Relaxed structures: In0.9375Ga0.0625As/In0.3125Al0.6875As0.75Sb0.25 on GaSb(001)

Each layer is strained to the substrate's lattice, and an alloy is one quasirandom cell.

Bulk In0.3125Al0.6875As0.75Sb0.25, strained in its (001) plane (11 Al, 12 As, 5 In and 4 Sb atoms), relaxed in r2SCAN+rVV10:
32
Lattice="8.6394 0 0 0 8.6394 0 0 0 11.4016" pbc="T T T"
Al 4.241 4.313 0.544
Al 0.085 4.33 0.553
Al 4.319 8.637 0.652
In 8.617 8.621 0.693
As 2.176 4.297 1.935
As 2.279 0.011 1.996
Sb 6.467 4.39 2.031
As 6.335 8.561 2.075
In 2.205 2.137 3.533
In 2.281 6.483 3.461
Al 6.333 6.595 3.541
In 6.44 2.057 3.609
As 0.021 1.997 5.038
Sb 8.567 6.618 4.96
As 4.391 6.529 5.084
As 4.304 2.129 5.162
Al 4.338 4.338 6.33
In 8.628 4.237 6.394
Al 4.322 0.004 6.524
Al 0.01 0.074 6.587
As 2.177 0.011 7.897
As 6.473 0.021 7.919
Sb 2.27 4.322 7.952
Sb 6.373 4.311 7.979
Al 2.202 2.043 9.347
Al 2.185 6.607 9.323
Al 6.457 6.592 9.345
Al 6.445 2.056 9.371
As 0.009 2.202 10.613
As 0.017 6.433 10.586
As 4.318 2.098 10.708
As 4.305 6.536 10.685

A superlattice of the two layers (15 Al, 42 As, 1 Ga, 32 In and 6 Sb atoms), relaxed in r2SCAN:
96
Lattice="8.6394 0 0 0 8.6394 0 0 0 35.125" pbc="T T T"
In 4.339 4.335 0.748
In 4.31 8.636 0.723
In 0.026 0.075 0.807
In 8.633 4.259 0.783
As 2.189 0.016 2.294
As 6.465 0.023 2.256
As 2.175 4.31 2.266
As 6.475 4.302 2.283
In 6.485 6.488 3.75
In 2.186 2.172 3.823
In 6.461 2.155 3.8
In 2.161 6.473 3.766
As 4.34 2.164 5.348
As 8.626 2.161 5.303
As 4.328 6.478 5.261
As 8.637 6.48 5.261
In 8.617 4.342 6.797
In 4.346 4.354 6.814
In 4.344 8.607 6.806
In 8.619 8.618 6.791
As 2.157 4.322 8.273
As 2.156 8.635 8.263
As 6.486 4.422 8.36
As 6.486 8.535 8.35
In 2.157 2.153 9.763
In 6.483 2.155 9.756
In 2.156 6.484 9.767
Ga 6.485 6.482 9.761
As 4.325 2.144 11.249
As 4.424 6.488 11.162
As 8.535 6.481 11.173
As 8.635 2.152 11.262
In 4.339 4.338 12.691
In 8.617 4.34 12.72
In 4.356 8.614 12.737
In 8.603 8.612 12.735
As 2.171 4.329 14.186
As 6.464 4.318 14.229
As 2.157 8.617 14.201
As 6.482 8.627 14.299
In 2.165 2.156 15.697
In 2.177 6.47 15.715
In 6.469 2.185 15.759
In 6.457 6.439 15.776
As 0.013 2.244 17.241
As 0.023 6.367 17.225
As 4.301 2.149 17.267
As 4.29 6.465 17.296
Al 0.092 4.317 18.598
Al 4.229 4.293 18.56
Al 4.312 8.638 18.557
In 8.618 8.612 18.632
As 2.286 0.009 19.926
As 2.181 4.286 19.952
Sb 6.458 4.381 20.027
As 6.322 8.559 19.995
In 2.285 6.498 21.419
In 2.209 2.111 21.499
Al 6.322 6.606 21.487
In 6.433 2.036 21.564
Sb 8.56 6.627 22.897
As 0.016 1.986 22.984
As 4.392 6.536 23.034
As 4.305 2.118 23.118
In 8.626 4.238 24.322
Al 4.339 4.338 24.266
Al 4.322 0.002 24.467
Al 0.007 0.072 24.527
As 2.176 0.013 25.817
As 6.471 0.022 25.842
Sb 2.269 4.325 25.881
Sb 6.372 4.314 25.91
Al 2.187 6.619 27.24
Al 2.202 2.037 27.262
Al 6.442 2.05 27.287
Al 6.454 6.603 27.262
As 0.007 2.194 28.51
As 0.016 6.449 28.482
As 4.316 2.086 28.62
As 4.304 6.558 28.598
Al 0.083 4.335 29.813
Al 4.24 4.317 29.812
Al 4.32 0.003 29.999
In 8.618 8.624 30.007
As 2.171 4.307 31.168
As 2.264 0.019 31.337
Sb 6.47 4.402 31.269
As 6.353 8.574 31.418
In 2.265 6.444 32.739
In 2.18 2.2 32.808
Al 6.351 6.56 32.826
In 6.463 2.121 32.898
As 0.027 2.158 34.343
As 4.39 6.474 34.306
Sb 8.569 6.498 34.265
As 4.296 2.18 34.376
